Relaxed structures: Fm-3m SrSe(100) on I4/mcm KInTe2(211)

8 cells of SrSe(100) on 2 of KInTe2(211), with [010] along [11-3]; the film is strained by +1.8% and +0.4% in the plane and −0.1% along its normal. The learned potential PET-MAD placed the film on the substrate, for up to three pairs of terminations. DFT then relaxed up to 6 Å on each side of the interface, with the rest of the substrate held and the rest of the film rigid, and the same atoms of each slab alone.

The interface (28 In, 28 K, 48 Se, 48 Sr and 56 Te atoms), relaxed in r2SCAN+rVV10:
208
Lattice="5.6729 11.2276 0 -8.5559 11.2276 0 0 0 53.76" pbc="T T F"
K -1.763 10.791 6.706
K 5.352 10.791 6.706
Te -5.593 15.774 6.87
Te 1.522 15.774 6.87
In -1.501 5.2 7.277
Te -0.33 7.585 7.261
Te -5.434 11.004 7.296
Te 1.68 11.004 7.296
In -2.943 16.428 7.277
Te -1.772 18.812 7.261
Te -0.379 2.767 8.037
Te -1.821 13.995 8.037
K -3.867 7.966 8.318
K 3.248 7.966 8.318
In -4.62 13.526 8.255
In 2.495 13.526 8.255
K 1.35 5.335 9.993
In -6.408 10.856 9.973
In 0.706 10.856 9.973
K -0.091 16.563 9.993
Te -2.091 10.507 10.258
Te 5.023 10.507 10.258
Te -2.177 5.758 10.732
Te -3.619 16.986 10.732
Te -5.516 13.352 10.924
Te 1.598 13.352 10.924
Te -5.54 8.619 11.439
Te 1.574 8.619 11.439
K -0.496 2.618 11.689
In -1.217 8.231 11.689
K -1.938 13.845 11.689
In -2.658 19.459 11.689
In -3.108 5.592 13.395
K -3.829 11.206 13.395
K 3.286 11.206 13.395
In -4.549 16.82 13.395
Te 1.216 5.205 13.646
Te -0.226 16.432 13.646
Te -7.386 11.692 14.146
Te -0.271 11.692 14.146
Te -2.162 8.081 14.351
Te -3.604 19.309 14.351
Te -2.208 3.34 14.851
Te -3.649 14.568 14.851
K -5.719 8.567 15.102
K 1.395 8.567 15.102
In -6.44 14.181 15.102
In 0.674 14.181 15.102
K -0.496 5.928 16.808
In -8.331 11.541 16.808
In -1.217 11.541 16.808
K -1.938 17.155 16.808
Te -4.008 11.154 17.059
Te 3.107 11.154 17.059
Te -4.053 6.413 17.559
Te 3.061 6.413 17.559
Te 1.17 2.803 17.763
Te -0.271 14.03 17.763
Te -0.317 9.289 18.264
Te -1.758 20.517 18.264
K -2.387 3.288 18.515
In -3.108 8.902 18.515
In 4.007 8.902 18.515
K -3.829 14.516 18.515
In 2.116 6.263 20.221
K -5.719 11.877 20.221
K 1.395 11.877 20.221
In 0.674 17.49 20.221
Te -0.675 5.875 20.471
Te -2.117 17.103 20.471
Te -0.721 1.135 20.972
Te -2.162 12.362 20.972
Te -4.053 8.752 21.176
Te 3.061 8.752 21.176
Te -5.54 15.238 21.677
Te 1.574 15.238 21.677
In 0.225 3.623 21.927
K -0.496 9.237 21.927
In -1.217 14.851 21.927
K -1.938 20.465 21.927
K -2.387 6.598 23.634
In -3.108 12.212 23.634
In 4.007 12.212 23.634
K -3.829 17.826 23.634
Te -5.898 11.825 23.884
Te 1.216 11.825 23.884
Te 1.088 7.124 24.41
Te -0.187 18.25 24.419
Te -0.677 3.455 24.59
Te -2.147 14.695 24.569
Te -2.236 9.928 25.047
Te 4.856 9.911 25.039
In 2.055 9.593 25.348
K -5.63 15.134 25.265
In -5.028 9.553 25.356
K 1.548 15.048 25.512
K -7.542 12.402 26.928
K -0.757 12.523 26.995
In 0.116 7.011 27.069
In -1.087 18.048 27.095
Te -3.897 17.859 27.201
Te -2.474 6.139 27.779
Te 1.009 9.54 27.996
Te -4.307 13.086 28.005
Te -5.901 9.345 28.054
Te 3.46 12.874 28.125
Te 1.594 4.957 28.25
Te -0.471 15.658 28.435
K -2.47 9.642 28.544
K 4.522 9.704 28.555
In -3.367 15.561 28.694
In -0.919 3.921 28.808
Sr 1.379 6.582 31.324
Sr -5.569 13.393 31.265
Se -4.135 16.241 31.26
Se -0.188 3.782 31.44
Se -1.454 8.007 31.437
Se -7.237 10.76 31.45
Sr -3.032 5.243 31.489
Se 2.955 9.272 31.512
Se -2.735 12.017 31.504
Sr 4.148 12.186 31.506
Sr -4.391 9.338 31.621
Sr 0.105 10.726 31.575
Se 1.399 13.546 31.62
Sr -1.287 14.883 31.623
Sr -2.801 19.128 31.638
Se -0.068 17.834 31.653
Se 1.446 6.486 34.49
Se -5.712 13.549 34.475
Sr -0.018 3.722 34.591
Se -2.839 5.141 34.594
Sr -1.419 7.93 34.566
Se -4.295 9.347 34.639
Sr 2.853 9.313 34.605
Se 0.024 10.711 34.627
Sr -7.149 10.762 34.584
Sr -2.841 12.118 34.592
Se 4.259 12.146 34.613
Sr 1.425 13.543 34.644
Sr -4.287 16.303 34.59
Se -2.883 19.122 34.635
Se -1.456 14.941 34.65
Sr -0.015 17.751 34.668
Se 0.004 3.711 37.714
Sr -2.844 5.115 37.714
Sr 1.422 6.518 37.714
Se -1.426 7.922 37.714
Sr -4.274 9.325 37.714
Se 2.841 9.325 37.714
Se -7.122 10.729 37.714
Sr -0.007 10.729 37.714
Se -2.856 12.132 37.714
Sr 4.259 12.132 37.714
Sr -5.704 13.536 37.714
Se 1.411 13.536 37.714
Sr -1.437 14.939 37.714
Se -4.285 16.342 37.714
Se -0.019 17.746 37.714
Sr -2.867 19.149 37.714
Sr 0.004 3.711 40.836
Se -2.844 5.115 40.836
Se 1.422 6.518 40.836
Sr -1.426 7.922 40.836
Se -4.274 9.325 40.836
Sr 2.841 9.325 40.836
Sr -7.122 10.729 40.836
Se -0.007 10.729 40.836
Sr -2.856 12.132 40.836
Se 4.259 12.132 40.836
Se -5.704 13.536 40.836
Sr 1.411 13.536 40.836
Se -1.437 14.939 40.836
Sr -4.285 16.342 40.836
Sr -0.019 17.746 40.836
Se -2.867 19.149 40.836
Se 0.005 3.712 43.938
Se -1.425 7.923 43.938
Se 2.841 9.326 43.938
Se -7.121 10.729 43.938
Se -2.855 12.133 43.938
Se 1.411 13.536 43.938
Se -4.285 16.343 43.938
Se -0.018 17.747 43.938
Sr -2.837 5.117 43.963
Sr 1.429 6.52 43.963
Sr -4.267 9.327 43.963
Sr 0 10.73 43.963
Sr 4.266 12.134 43.963
Sr -5.697 13.537 43.963
Sr -1.43 14.941 43.963
Sr -2.86 19.151 43.963
Sr 0.006 3.711 46.988
Sr -1.424 7.921 46.988
Sr 2.842 9.325 46.988
Sr -7.12 10.728 46.988
Sr -2.854 12.132 46.988
Sr 1.413 13.535 46.988
Sr -4.284 16.342 46.988
Sr -0.017 17.745 46.988
Se -2.843 5.115 47.071
Se 1.423 6.518 47.071
Se -4.273 9.325 47.071
Se -0.007 10.728 47.071
Se 4.259 12.132 47.071
Se -5.703 13.535 47.071
Se -1.437 14.939 47.071
Se -2.867 19.149 47.071

The strained slab of Fm-3m SrSe(100) alone (48 Se and 48 Sr atoms), relaxed in r2SCAN+rVV10:
96
Lattice="5.6729 11.2276 0 -8.5559 11.2276 0 0 0 28.8" pbc="T T F"
Se 0.003 3.709 6.605
Se -1.424 7.92 6.606
Se 2.841 9.324 6.605
Se -7.121 10.726 6.604
Se -2.856 12.131 6.605
Se 1.41 13.534 6.605
Se -4.286 16.341 6.605
Se -0.019 17.744 6.605
Sr -2.84 5.112 6.689
Sr 1.424 6.515 6.688
Sr -4.271 9.321 6.689
Sr -0.006 10.727 6.689
Sr 4.261 12.128 6.688
Sr -5.701 13.533 6.687
Sr -1.437 14.937 6.686
Sr -2.865 19.147 6.688
Sr 0.009 3.704 9.711
Se -2.844 5.112 9.737
Se 1.422 6.517 9.737
Sr -1.422 7.918 9.711
Se -4.274 9.323 9.737
Sr 2.844 9.322 9.711
Sr -7.119 10.724 9.71
Se -0.008 10.727 9.738
Sr -2.855 12.129 9.711
Se 4.26 12.13 9.737
Se -5.707 13.535 9.737
Sr 1.412 13.533 9.711
Se -1.438 14.938 9.737
Sr -4.285 16.34 9.711
Sr -0.017 17.742 9.711
Se -2.867 19.148 9.737
Se 0.004 3.71 12.839
Sr -2.844 5.114 12.839
Sr 1.422 6.517 12.839
Se -1.426 7.92 12.839
Sr -4.274 9.324 12.839
Se 2.84 9.324 12.839
Se -7.122 10.727 12.839
Sr -0.008 10.727 12.839
Se -2.856 12.131 12.839
Sr 4.259 12.131 12.839
Sr -5.704 13.534 12.839
Se 1.411 13.534 12.839
Sr -1.438 14.938 12.839
Se -4.286 16.341 12.839
Se -0.019 17.744 12.839
Sr -2.867 19.148 12.839
Sr 0.004 3.71 15.961
Se -2.844 5.114 15.961
Se 1.422 6.517 15.961
Sr -1.426 7.92 15.961
Se -4.274 9.324 15.961
Sr 2.84 9.324 15.961
Sr -7.122 10.727 15.961
Se -0.008 10.727 15.961
Sr -2.856 12.131 15.961
Se 4.259 12.131 15.961
Se -5.704 13.534 15.961
Sr 1.411 13.534 15.961
Se -1.438 14.938 15.961
Sr -4.286 16.341 15.961
Sr -0.019 17.744 15.961
Se -2.867 19.148 15.961
Se 0.005 3.711 19.063
Sr -2.837 5.115 19.088
Sr 1.429 6.519 19.088
Se -1.425 7.921 19.063
Sr -4.267 9.326 19.088
Se 2.841 9.325 19.063
Se -7.122 10.728 19.063
Sr -0.001 10.729 19.088
Se -2.855 12.132 19.063
Sr 4.266 12.133 19.088
Sr -5.697 13.536 19.088
Se 1.411 13.535 19.063
Sr -1.431 14.94 19.088
Se -4.285 16.342 19.063
Se -0.019 17.745 19.063
Sr -2.861 19.15 19.088
Sr 0.006 3.71 22.113
Sr -1.424 7.92 22.113
Sr 2.842 9.323 22.113
Sr -7.12 10.727 22.113
Sr -2.854 12.13 22.113
Sr 1.412 13.534 22.113
Sr -4.284 16.341 22.113
Sr -0.018 17.744 22.113
Se -2.844 5.113 22.196
Se 1.423 6.517 22.196
Se -4.273 9.324 22.196
Se -0.007 10.727 22.196
Se 4.259 12.13 22.196
Se -5.703 13.534 22.196
Se -1.437 14.937 22.196
Se -2.867 19.148 22.196
